Relaxed structures from a DFT study of W on Hf's site next to a vacancy of Zr in HfZrO4 (Pc)

They can include metastable forms and reference structures, such as a clean host or a free molecule. Learned potentials proposed many of the starting structures, and made any amorphous part.

A periodic cell (Hf23O96WZr23, charge -2), relaxed in HSE06:
143
Lattice="-5.2703 -10.0914 5.0721 -5.2277 5.0457 -10.1443 5.2845 -5.0457 -10.1443" pbc="T T T"
Zr -0.076 -1.149 -17.836
O -1.464 -4.952 -16.566
O -1.334 -0.006 -16.519
O -0.608 -2.463 -15.905
Hf -2.419 -6.217 -15.243
W 0.341 -3.766 -15.087
Hf -2.431 -1.169 -15.099
O -0.966 -4.862 -14.122
O -1.367 0.366 -14.068
O -3.729 -5.183 -13.955
O -3.867 -0.245 -13.93
O 0.768 -2.942 -13.598
O -4.504 -7.886 -13.46
O -1.989 -2.269 -13.498
O -1.871 -7.183 -13.417
O -4.606 -2.892 -13.382
Zr -2.752 -8.873 -12.672
Zr -5.4 -6.246 -12.655
Zr -0.084 -6.224 -12.676
Zr -2.693 1.128 -12.669
Zr 2.572 -3.856 -12.62
Zr -2.773 -3.784 -12.64
O -1.365 -4.847 -11.466
O -4.005 -10.34 -11.434
O -1.375 -9.879 -11.403
O -4.042 -5.234 -11.385
O 1.272 -5.241 -11.411
O 3.897 -4.881 -11.4
O -4.022 -0.177 -11.395
O -1.438 0.296 -11.297
O -3.33 -7.878 -10.927
O -5.962 -7.295 -10.885
O -0.68 -7.222 -10.884
O 1.955 -2.887 -10.856
O -3.334 -2.835 -10.855
O -5.963 -2.196 -10.863
O -3.348 2.228 -10.841
O -0.705 -2.177 -10.432
Hf -2.431 -6.218 -10.155
Hf -2.406 -11.211 -10.127
Hf -5.071 -8.996 -10.063
Hf 0.204 -8.91 -10.148
Hf 2.825 -6.227 -10.142
Hf -5.059 -3.87 -10.129
Hf 0.217 -3.838 -10.102
Hf -2.366 -1.146 -10.134
Hf -5.034 1.174 -10.139
O -3.663 -10.109 -8.992
O -1.109 -9.95 -8.888
O -3.8 -5.22 -8.877
O 1.473 -5.244 -8.858
O -6.425 -4.867 -8.875
O -1.188 -4.857 -8.885
O 4.092 -4.851 -8.905
O -6.42 0.174 -8.906
O -3.805 -0.183 -8.82
O -1.184 0.217 -8.817
O 0.717 -7.9 -8.362
O -1.902 -7.227 -8.366
O -7.16 -2.183 -8.355
O -1.92 -12.271 -8.344
O -4.563 -7.891 -8.344
O -7.192 -7.158 -8.261
O 3.384 -7.231 -8.349
O -4.562 -2.873 -8.322
O -4.515 2.176 -8.322
O 0.728 -2.937 -8.223
O -1.987 -2.104 -8.153
Zr -0.113 -11.271 -7.606
Zr -2.792 -8.941 -7.579
Zr 2.487 -8.896 -7.605
Zr -5.393 -6.24 -7.576
Zr -0.15 -6.226 -7.603
Zr -8.008 -3.874 -7.623
Zr 2.513 -3.885 -7.563
Zr -2.785 -3.85 -7.595
Zr -5.423 -1.164 -7.592
Zr -0.153 -1.214 -7.615
Zr -2.749 1.177 -7.605
O 1.216 -10.284 -6.328
O -3.872 -10.216 -6.281
O -1.331 -9.882 -6.346
O -9.271 -5.213 -6.344
O -4.034 -5.182 -6.328
O 1.216 -5.228 -6.317
O -1.41 -4.852 -6.33
O -6.658 -4.841 -6.323
O -1.429 0.174 -6.296
O -4.145 -0.06 -6.219
O -0.733 -12.299 -5.839
O 1.91 -7.884 -5.839
O -3.385 -7.821 -5.832
O -5.951 -7.206 -5.753
O -0.716 -7.225 -5.788
O 1.95 -2.895 -5.751
O -8.596 -2.839 -5.828
O -3.352 -2.825 -5.763
O -5.969 -2.205 -5.808
O -0.673 -2.183 -5.734
O -3.322 2.144 -5.714
Hf 0.192 -13.941 -5.098
Hf -2.473 -11.229 -5.116
Hf -5.072 -9.004 -5.143
Hf 0.195 -8.912 -5.069
Hf -7.683 -6.229 -5.077
Hf -2.458 -6.221 -5.072
Hf -5.086 -3.867 -5.065
Hf 0.19 -3.89 -5.06
Hf -2.401 -1.203 -5.034
O -3.846 -10.307 -3.781
O -1.201 -9.933 -3.814
O -9.084 -5.209 -3.823
O -3.836 -5.228 -3.804
O -6.452 -4.856 -3.794
O -1.22 -4.853 -3.798
O -3.739 -0.174 -3.781
O -1.143 0.165 -3.776
O -1.93 -12.289 -3.253
O -4.558 -7.931 -3.268
O -1.957 -7.221 -3.262
O -4.541 -2.865 -3.256
O 0.717 -2.895 -3.257
O -7.207 -7.203 -3.23
O -1.909 -2.183 -3.238
Zr -2.806 -8.926 -2.533
Zr -5.405 -6.257 -2.543
Zr -0.176 -6.23 -2.523
Zr -2.782 -3.882 -2.535
Zr -0.109 -1.219 -2.523
O -4.059 -10.292 -1.254
O -1.43 -9.93 -1.253
O -4.041 -5.237 -1.264
O -1.42 -4.864 -1.264
O -3.352 -7.911 -0.726
O -5.978 -7.248 -0.741
O -3.34 -2.863 -0.725
O -0.716 -2.192 -0.708
Hf -2.442 -11.3 0.027
Hf -5.085 -8.928 -0.001
Hf -2.455 -6.224 -0.001
O -3.821 -10.272 1.26
O -3.81 -5.218 1.264
O -4.553 -7.914 1.789

A periodic cell (Hf23O96WZr23, charge -3, net moment 1 μB), relaxed in HSE06:
143
Lattice="-5.2703 -10.0914 5.0721 -5.2277 5.0457 -10.1443 5.2845 -5.0457 -10.1443" pbc="T T T"
Zr -0.084 -1.184 -17.777
O -1.388 -4.89 -16.502
O -1.331 0.075 -16.521
O -0.637 -2.328 -15.972
Hf -2.402 -6.2 -15.222
W 0.322 -3.787 -15.114
Hf -2.364 -1.195 -15.122
O -1.354 0.369 -14.065
O -3.781 -5.217 -13.957
O -1.098 -4.862 -14.012
O -3.861 -0.25 -13.944
O 0.743 -2.999 -13.591
O -2 -2.249 -13.474
O -4.523 -7.898 -13.44
O -1.886 -7.204 -13.413
O -4.604 -2.912 -13.375
Zr -2.765 -8.888 -12.668
Zr -5.399 -6.235 -12.662
Zr -0.113 -6.212 -12.683
Zr 2.527 -3.87 -12.651
Zr -2.742 -3.819 -12.676
Zr -2.695 1.118 -12.687
O -4.006 -10.282 -11.439
O -1.378 -9.885 -11.4
O -4.03 -5.232 -11.391
O 1.266 -5.243 -11.417
O 3.889 -4.872 -11.412
O -1.362 -4.841 -11.416
O -4.019 -0.179 -11.411
O -1.439 0.294 -11.304
O -3.328 -7.863 -10.916
O -5.953 -7.26 -10.867
O -0.683 -7.223 -10.864
O 1.955 -2.894 -10.858
O -3.316 -2.843 -10.855
O -3.348 2.225 -10.853
O -5.952 -2.187 -10.849
O -0.685 -2.161 -10.4
Hf -5.035 1.174 -10.155
Hf -2.428 -11.222 -10.137
Hf -5.07 -8.975 -10.072
Hf 0.207 -8.909 -10.14
Hf -2.428 -6.217 -10.142
Hf 2.829 -6.218 -10.149
Hf -5.043 -3.865 -10.139
Hf 0.214 -3.843 -10.098
Hf -2.366 -1.15 -10.143
O -3.666 -10.103 -8.996
O -1.107 -9.949 -8.882
O -3.803 -5.216 -8.873
O 1.468 -5.244 -8.867
O -6.43 -4.851 -8.876
O -1.186 -4.852 -8.859
O 4.091 -4.87 -8.902
O -6.417 0.177 -8.889
O -3.808 -0.185 -8.848
O -1.185 0.217 -8.824
O 3.366 -7.232 -8.361
O -4.521 2.175 -8.362
O -1.936 -12.275 -8.344
O -4.558 -7.883 -8.332
O 0.721 -7.905 -8.343
O -7.194 -7.153 -8.266
O -1.901 -7.224 -8.349
O -4.561 -2.87 -8.317
O -7.168 -2.168 -8.329
O 0.724 -2.938 -8.214
O -1.998 -2.099 -8.14
Zr -0.115 -11.27 -7.603
Zr -2.793 -8.943 -7.582
Zr 2.505 -8.89 -7.585
Zr -5.401 -6.233 -7.578
Zr -0.144 -6.227 -7.593
Zr -8.017 -3.865 -7.611
Zr -2.783 -3.852 -7.585
Zr 2.515 -3.886 -7.57
Zr -5.401 -1.158 -7.591
Zr -0.158 -1.213 -7.621
Zr -2.763 1.182 -7.609
O 1.245 -10.288 -6.333
O -3.87 -10.217 -6.285
O -1.324 -9.883 -6.346
O -9.281 -5.215 -6.346
O -4.037 -5.187 -6.323
O 1.229 -5.229 -6.327
O -1.407 -4.855 -6.32
O -6.662 -4.838 -6.32
O -4.091 -0.09 -6.265
O -1.413 0.188 -6.305
O -0.722 -12.288 -5.825
O 1.893 -7.892 -5.821
O -3.377 -7.829 -5.818
O -5.95 -7.206 -5.759
O -0.716 -7.223 -5.775
O 1.951 -2.884 -5.75
O -8.591 -2.843 -5.81
O -3.349 -2.841 -5.751
O -5.961 -2.193 -5.795
O -3.36 2.221 -5.819
O -0.676 -2.181 -5.735
Hf 0.189 -13.95 -5.085
Hf -2.476 -11.236 -5.12
Hf -5.077 -9.006 -5.146
Hf 0.193 -8.918 -5.069
Hf -7.69 -6.233 -5.076
Hf -2.458 -6.221 -5.065
Hf -5.088 -3.864 -5.053
Hf 0.201 -3.893 -5.062
Hf -2.416 -1.19 -5.058
O -3.852 -10.31 -3.786
O -1.223 -9.924 -3.816
O -9.078 -5.213 -3.822
O -3.834 -5.229 -3.799
O -6.451 -4.861 -3.793
O -1.216 -4.852 -3.794
O -3.797 -0.236 -3.796
O -1.175 0.174 -3.79
O -1.933 -12.283 -3.254
O -4.558 -7.931 -3.264
O -1.955 -7.218 -3.254
O 0.714 -2.892 -3.261
O -7.199 -7.202 -3.243
O -4.559 -2.883 -3.236
O -1.921 -2.178 -3.246
Zr -2.808 -8.927 -2.539
Zr -5.408 -6.254 -2.54
Zr -0.161 -6.235 -2.534
Zr -2.785 -3.872 -2.53
Zr -0.125 -1.213 -2.534
O -4.053 -10.289 -1.259
O -1.424 -9.915 -1.257
O -4.041 -5.24 -1.256
O -1.42 -4.866 -1.259
O -3.349 -7.91 -0.719
O -5.977 -7.244 -0.734
O -3.339 -2.865 -0.718
O -0.725 -2.196 -0.733
Hf -2.442 -11.289 0.025
Hf -5.087 -8.927 -0.006
Hf -2.452 -6.222 0.006
O -3.833 -10.266 1.26
O -3.802 -5.21 1.271
O -4.562 -7.912 1.791

A periodic cell (Hf23O96WZr23, charge -4, net moment 2 μB), relaxed in HSE06:
143
Lattice="-5.2703 -10.0914 5.0721 -5.2277 5.0457 -10.1443 5.2845 -5.0457 -10.1443" pbc="T T T"
Zr -0.137 -1.205 -17.732
O -1.342 -4.856 -16.485
O -1.391 0.193 -16.466
O -0.721 -2.218 -15.978
Hf -2.414 -6.202 -15.223
W 0.252 -3.892 -15.177
Hf -2.409 -1.182 -15.214
O -1.236 -4.777 -13.978
O -3.805 -0.182 -13.951
O -1.162 0.184 -13.957
O -3.818 -5.236 -13.944
O 0.608 -2.758 -13.668
O -4.54 -7.919 -13.379
O -1.903 -7.203 -13.418
O -4.545 -2.881 -13.405
O -1.969 -2.12 -13.364
Zr -2.76 -8.902 -12.668
Zr -5.374 -6.23 -12.665
Zr -0.09 -6.155 -12.697
Zr -2.758 -3.854 -12.689
Zr -0.1 -1.223 -12.708
Zr -2.76 1.184 -12.693
O -4.055 -10.239 -11.428
O -1.402 -9.94 -11.405
O -4.009 -5.217 -11.392
O -1.395 -4.87 -11.433
O -4.005 -0.19 -11.424
O -1.371 0.201 -11.415
O 1.185 -5.341 -11.318
O 4.037 -4.916 -11.349
O -3.325 -7.886 -10.862
O -3.317 -2.854 -10.854
O -5.933 -2.186 -10.858
O -0.679 -2.209 -10.9
O -3.306 2.176 -10.872
O -0.728 -7.261 -10.837
O -5.921 -7.207 -10.819
O 1.936 -2.883 -10.441
Hf 2.828 -6.135 -10.219
Hf 0.264 -3.897 -10.153
Hf -2.403 -1.171 -10.172
Hf -5.063 1.176 -10.166
Hf -2.425 -11.342 -10.077
Hf -5.055 -8.92 -10.146
Hf 0.198 -8.907 -10.143
Hf -2.407 -6.214 -10.141
Hf -5.045 -3.861 -10.13
O -3.799 -10.225 -8.896
O -1.182 -9.806 -8.876
O -3.79 -5.209 -8.863
O -6.399 -4.867 -8.864
O -1.175 -4.864 -8.882
O -3.807 -0.193 -8.904
O -6.431 0.185 -8.887
O -1.181 0.173 -8.902
O 1.448 -5.254 -8.835
O 4.055 -4.837 -8.845
O -1.825 -12.156 -8.389
O 3.336 -7.217 -8.363
O -1.927 -2.17 -8.365
O -4.542 2.195 -8.405
O -4.529 -7.906 -8.323
O 0.711 -7.913 -8.312
O -7.151 -7.215 -8.314
O -1.925 -7.186 -8.298
O -4.537 -2.866 -8.317
O -7.148 -2.172 -8.347
O 0.637 -2.935 -8.166
Zr -0.218 -11.321 -7.613
Zr -2.743 -8.916 -7.615
Zr 2.494 -8.892 -7.606
Zr -5.37 -6.226 -7.593
Zr -0.131 -6.215 -7.602
Zr -7.996 -3.855 -7.591
Zr 2.466 -3.851 -7.615
Zr -2.754 -3.841 -7.584
Zr -5.387 -1.156 -7.598
Zr -0.17 -1.194 -7.577
Zr -2.794 1.187 -7.624
O -4.024 -0.146 -6.377
O -1.422 0.192 -6.369
O -4 -10.306 -6.34
O 1.264 -10.268 -6.325
O -1.378 -9.888 -6.332
O -9.201 -5.256 -6.345
O -4.009 -5.227 -6.317
O 1.228 -5.226 -6.313
O -6.614 -4.855 -6.323
O -1.4 -4.867 -6.329
O -3.388 2.207 -5.875
O -3.329 -7.912 -5.78
O 1.904 -7.897 -5.786
O -5.944 -7.235 -5.786
O -0.704 -7.231 -5.772
O -8.587 -2.861 -5.794
O -3.337 -2.84 -5.779
O -5.973 -2.193 -5.807
O -0.741 -2.206 -5.807
O -0.671 -12.236 -5.718
O 1.943 -2.863 -5.736
Hf 0.165 -13.997 -5.102
Hf -5.061 -8.941 -5.082
Hf 0.181 -8.943 -5.088
Hf -7.691 -6.215 -5.08
Hf -2.44 -6.223 -5.065
Hf 0.183 -3.845 -5.068
Hf -2.433 -11.302 -5.039
Hf -5.054 -3.846 -5.047
Hf -2.471 -1.095 -4.995
O -4.05 -0.342 -3.942
O -1.058 0.023 -3.921
O -3.84 -10.282 -3.794
O -1.2 -9.892 -3.788
O -9.079 -5.22 -3.821
O -3.819 -5.235 -3.8
O -6.458 -4.866 -3.809
O -1.192 -4.87 -3.809
O -4.555 -7.921 -3.27
O -7.18 -7.223 -3.284
O -1.935 -7.223 -3.252
O 0.704 -2.869 -3.259
O -4.592 -2.923 -3.203
O -1.963 -2.187 -3.249
O -1.94 -12.201 -3.134
Zr -2.792 -8.92 -2.53
Zr -5.428 -6.229 -2.53
Zr -0.156 -6.232 -2.542
Zr -2.797 -3.846 -2.503
Zr -0.178 -1.133 -2.514
O -4.052 -5.25 -1.254
O -1.421 -4.899 -1.27
O -4.044 -10.285 -1.247
O -1.408 -9.887 -1.241
O -5.978 -7.268 -0.76
O -0.759 -2.263 -0.763
O -3.332 -7.904 -0.731
O -3.337 -2.878 -0.698
Hf -2.442 -11.262 0.014
Hf -5.091 -8.931 0.027
Hf -2.468 -6.222 0.007
O -3.759 -10.248 1.274
O -3.83 -5.223 1.267
O -4.53 -7.929 1.808

A periodic cell (Hf23O96WZr23, charge -2), relaxed in DD-r2SCAN (20.5% exact exchange):
143
Lattice="-5.2573 -10.0683 5.0593 -5.2122 5.0342 -10.1186 5.2723 -5.0342 -10.1186" pbc="T T T"
Zr -0.072 -1.146 -17.789
O -1.419 -4.905 -16.491
O -1.315 0.008 -16.472
O -0.605 -2.435 -15.859
Hf -2.405 -6.196 -15.199
W 0.323 -3.765 -15.061
Hf -2.414 -1.161 -15.058
O -0.988 -4.835 -14.06
O -1.361 0.375 -14.032
O -3.729 -5.182 -13.92
O -3.858 -0.247 -13.896
O 0.749 -2.951 -13.567
O -4.498 -7.88 -13.412
O -1.872 -7.154 -13.369
O -1.983 -2.242 -13.444
O -4.592 -2.897 -13.332
Zr -2.742 -8.856 -12.637
Zr -5.378 -6.225 -12.625
Zr -0.082 -6.208 -12.638
Zr -2.749 -3.781 -12.613
Zr 2.558 -3.849 -12.595
Zr -2.683 1.128 -12.634
O -3.982 -10.317 -11.406
O -1.361 -9.853 -11.37
O -4.014 -5.223 -11.356
O 1.279 -5.23 -11.381
O 3.895 -4.861 -11.373
O -1.344 -4.822 -11.419
O -4.003 -0.178 -11.363
O -1.425 0.292 -11.272
O -3.316 -7.862 -10.884
O -5.939 -7.269 -10.844
O -0.673 -7.199 -10.838
O 1.955 -2.885 -10.815
O -3.308 -2.833 -10.812
O -5.937 -2.183 -10.814
O -3.333 2.219 -10.795
O -0.678 -2.147 -10.353
Hf -2.402 -11.186 -10.1
Hf 0.206 -8.89 -10.117
Hf -2.422 -6.201 -10.123
Hf 2.819 -6.205 -10.117
Hf -5.038 -3.862 -10.105
Hf 0.218 -3.829 -10.069
Hf -2.361 -1.137 -10.106
Hf -5.021 1.171 -10.111
Hf -5.053 -8.974 -10.039
O -3.66 -10.093 -8.97
O -1.112 -9.92 -8.864
O -3.797 -5.214 -8.854
O -6.414 -4.843 -8.855
O -1.191 -4.835 -8.855
O 4.075 -4.831 -8.883
O -6.409 0.183 -8.873
O 1.462 -5.236 -8.838
O -3.8 -0.187 -8.802
O -1.188 0.23 -8.798
O -1.923 -12.231 -8.308
O -4.553 -7.88 -8.311
O 0.713 -7.892 -8.322
O -1.9 -7.199 -8.33
O 3.367 -7.201 -8.316
O -4.555 -2.875 -8.289
O -7.149 -2.159 -8.311
O -4.51 2.161 -8.289
O -7.179 -7.129 -8.229
O 0.721 -2.945 -8.177
O -1.997 -2.083 -8.111
Zr -0.11 -11.241 -7.584
Zr -2.782 -8.924 -7.561
Zr 2.488 -8.874 -7.581
Zr -5.375 -6.222 -7.557
Zr -0.144 -6.208 -7.578
Zr -7.986 -3.865 -7.602
Zr -2.773 -3.842 -7.572
Zr -5.4 -1.161 -7.571
Zr -0.152 -1.21 -7.603
Zr -2.739 1.177 -7.585
Zr 2.513 -3.875 -7.539
O 1.235 -10.262 -6.311
O -3.857 -10.199 -6.269
O -1.315 -9.854 -6.327
O -9.237 -5.203 -6.327
O -4.013 -5.175 -6.307
O 1.228 -5.22 -6.297
O -6.629 -4.823 -6.305
O -1.395 -4.837 -6.308
O -1.413 0.179 -6.282
O -4.119 -0.064 -6.204
O -0.722 -12.261 -5.807
O 1.913 -7.868 -5.804
O -3.367 -7.811 -5.799
O -0.706 -7.203 -5.753
O -8.566 -2.834 -5.796
O -5.946 -2.189 -5.774
O -5.931 -7.187 -5.726
O 1.952 -2.891 -5.717
O -3.339 -2.824 -5.731
O -0.666 -2.172 -5.704
O -3.319 2.137 -5.689
Hf 0.193 -13.91 -5.084
Hf -2.465 -11.203 -5.103
Hf -5.057 -8.987 -5.131
Hf 0.198 -8.892 -5.053
Hf -7.661 -6.211 -5.064
Hf -2.45 -6.204 -5.055
Hf -5.071 -3.859 -5.048
Hf 0.192 -3.88 -5.045
Hf -2.395 -1.194 -5.025
O -3.841 -10.289 -3.777
O -1.205 -9.899 -3.807
O -9.065 -5.202 -3.817
O -3.831 -5.221 -3.794
O -6.442 -4.836 -3.785
O -1.221 -4.834 -3.786
O -3.75 -0.186 -3.778
O -1.155 0.177 -3.771
O -1.932 -12.246 -3.234
O -4.551 -7.921 -3.247
O -7.196 -7.171 -3.21
O -1.956 -7.192 -3.237
O -4.539 -2.871 -3.231
O 0.706 -2.897 -3.234
O -1.915 -2.163 -3.219
Zr -2.796 -8.907 -2.528
Zr -5.389 -6.239 -2.534
Zr -0.17 -6.214 -2.514
Zr -2.772 -3.871 -2.525
Zr -0.111 -1.211 -2.518
O -4.037 -10.273 -1.253
O -4.022 -5.228 -1.255
O -1.408 -4.847 -1.252
O -1.412 -9.898 -1.249
O -3.338 -7.896 -0.707
O -5.962 -7.229 -0.725
O -3.328 -2.857 -0.707
O -0.711 -2.179 -0.692
Hf -2.435 -11.268 0.026
Hf -5.071 -8.911 -0.002
Hf -2.449 -6.207 0.004
O -3.821 -10.254 1.254
O -3.806 -5.209 1.262
O -4.549 -7.905 1.796

A periodic cell (Hf23O96WZr23, charge -3, net moment 1 μB), relaxed in DD-r2SCAN (20.5% exact exchange):
143
Lattice="-5.2573 -10.0683 5.0593 -5.2122 5.0342 -10.1186 5.2723 -5.0342 -10.1186" pbc="T T T"
Zr -0.079 -1.179 -17.736
O -1.312 0.083 -16.477
O -1.362 -4.866 -16.448
O -0.632 -2.315 -15.927
Hf -2.391 -6.184 -15.182
W 0.317 -3.781 -15.08
Hf -2.351 -1.189 -15.083
O -1.106 -4.843 -13.969
O -1.348 0.374 -14.033
O -3.776 -5.214 -13.924
O -3.853 -0.254 -13.913
O 0.731 -3.004 -13.551
O -4.515 -7.892 -13.398
O -1.886 -7.177 -13.367
O -1.994 -2.226 -13.424
O -4.592 -2.916 -13.328
Zr -2.685 1.116 -12.655
Zr -2.753 -8.871 -12.638
Zr -5.377 -6.218 -12.633
Zr -0.109 -6.197 -12.649
Zr 2.52 -3.862 -12.623
Zr -2.726 -3.811 -12.647
O -3.983 -10.262 -11.414
O -1.363 -9.858 -11.37
O -4.004 -5.221 -11.363
O 1.274 -5.234 -11.389
O 3.89 -4.855 -11.386
O -1.343 -4.818 -11.38
O -4 -0.182 -11.382
O -1.425 0.288 -11.283
O -3.313 -7.848 -10.877
O -5.93 -7.237 -10.828
O -0.675 -7.2 -10.822
O 1.955 -2.893 -10.816
O -3.293 -2.84 -10.811
O -5.928 -2.177 -10.806
O -3.333 2.214 -10.812
O -0.661 -2.134 -10.323
Hf -2.42 -11.196 -10.113
Hf -5.052 -8.956 -10.05
Hf 0.209 -8.89 -10.114
Hf -2.42 -6.2 -10.115
Hf 2.824 -6.2 -10.126
Hf -5.026 -3.858 -10.115
Hf 0.216 -3.835 -10.068
Hf -2.361 -1.142 -10.117
Hf -5.022 1.169 -10.13
O -3.661 -10.089 -8.976
O -1.109 -9.919 -8.861
O -3.799 -5.212 -8.853
O 1.456 -5.238 -8.85
O 4.074 -4.85 -8.884
O -6.418 -4.832 -8.858
O -6.406 0.184 -8.864
O -1.19 -4.832 -8.837
O -3.803 -0.191 -8.833
O -1.19 0.229 -8.807
O -1.936 -12.235 -8.312
O -4.549 -7.875 -8.302
O 0.716 -7.898 -8.309
O -1.9 -7.197 -8.318
O 3.351 -7.203 -8.333
O -4.555 -2.876 -8.286
O -7.154 -2.15 -8.295
O -4.516 2.159 -8.332
O -7.181 -7.127 -8.237
O 0.717 -2.95 -8.171
O -2.008 -2.078 -8.1
Zr -0.112 -11.243 -7.585
Zr -2.782 -8.927 -7.567
Zr 2.505 -8.87 -7.565
Zr -5.383 -6.217 -7.562
Zr -0.138 -6.211 -7.573
Zr -7.993 -3.858 -7.595
Zr 2.514 -3.879 -7.55
Zr -2.771 -3.845 -7.566
Zr -5.381 -1.156 -7.572
Zr -0.156 -1.212 -7.612
Zr -2.752 1.179 -7.592
O 1.256 -10.268 -6.317
O -3.856 -10.202 -6.275
O -1.311 -9.857 -6.33
O -9.245 -5.207 -6.332
O -4.015 -5.182 -6.306
O 1.241 -5.224 -6.309
O -6.633 -4.824 -6.306
O -1.392 -4.841 -6.303
O -4.066 -0.095 -6.252
O -1.396 0.191 -6.293
O -0.714 -12.255 -5.798
O 1.896 -7.88 -5.789
O -3.361 -7.82 -5.789
O -8.562 -2.84 -5.783
O -5.939 -2.182 -5.765
O -3.35 2.212 -5.793
O -5.929 -7.189 -5.734
O -0.707 -7.203 -5.746
O 1.954 -2.883 -5.72
O -3.335 -2.843 -5.721
O -0.668 -2.172 -5.708
Hf 0.19 -13.92 -5.075
Hf -2.467 -11.21 -5.108
Hf -5.061 -8.991 -5.137
Hf 0.195 -8.9 -5.056
Hf -7.668 -6.216 -5.065
Hf -2.45 -6.206 -5.052
Hf 0.203 -3.886 -5.051
Hf -2.408 -1.184 -5.051
Hf -5.073 -3.859 -5.041
O -3.847 -10.293 -3.784
O -1.225 -9.894 -3.811
O -9.06 -5.209 -3.819
O -3.83 -5.224 -3.792
O -6.441 -4.843 -3.787
O -1.217 -4.834 -3.788
O -3.795 -0.244 -3.792
O -1.181 0.182 -3.787
O -1.934 -12.243 -3.235
O -4.551 -7.923 -3.247
O -7.187 -7.173 -3.224
O -1.954 -7.191 -3.234
O -4.555 -2.887 -3.216
O 0.704 -2.896 -3.242
O -1.923 -2.161 -3.23
Zr -2.797 -8.909 -2.536
Zr -5.392 -6.239 -2.534
Zr -0.158 -6.219 -2.529
Zr -2.775 -3.863 -2.525
Zr -0.125 -1.208 -2.531
O -4.032 -10.272 -1.26
O -1.407 -9.886 -1.255
O -4.021 -5.231 -1.252
O -1.408 -4.851 -1.254
O -3.334 -7.897 -0.704
O -5.957 -7.224 -0.721
O -3.327 -2.86 -0.705
O -0.719 -2.186 -0.72
Hf -2.435 -11.26 0.021
Hf -5.073 -8.911 -0.01
Hf -2.446 -6.206 0.006
O -3.832 -10.25 1.251
O -3.798 -5.204 1.266
O -4.556 -7.905 1.795
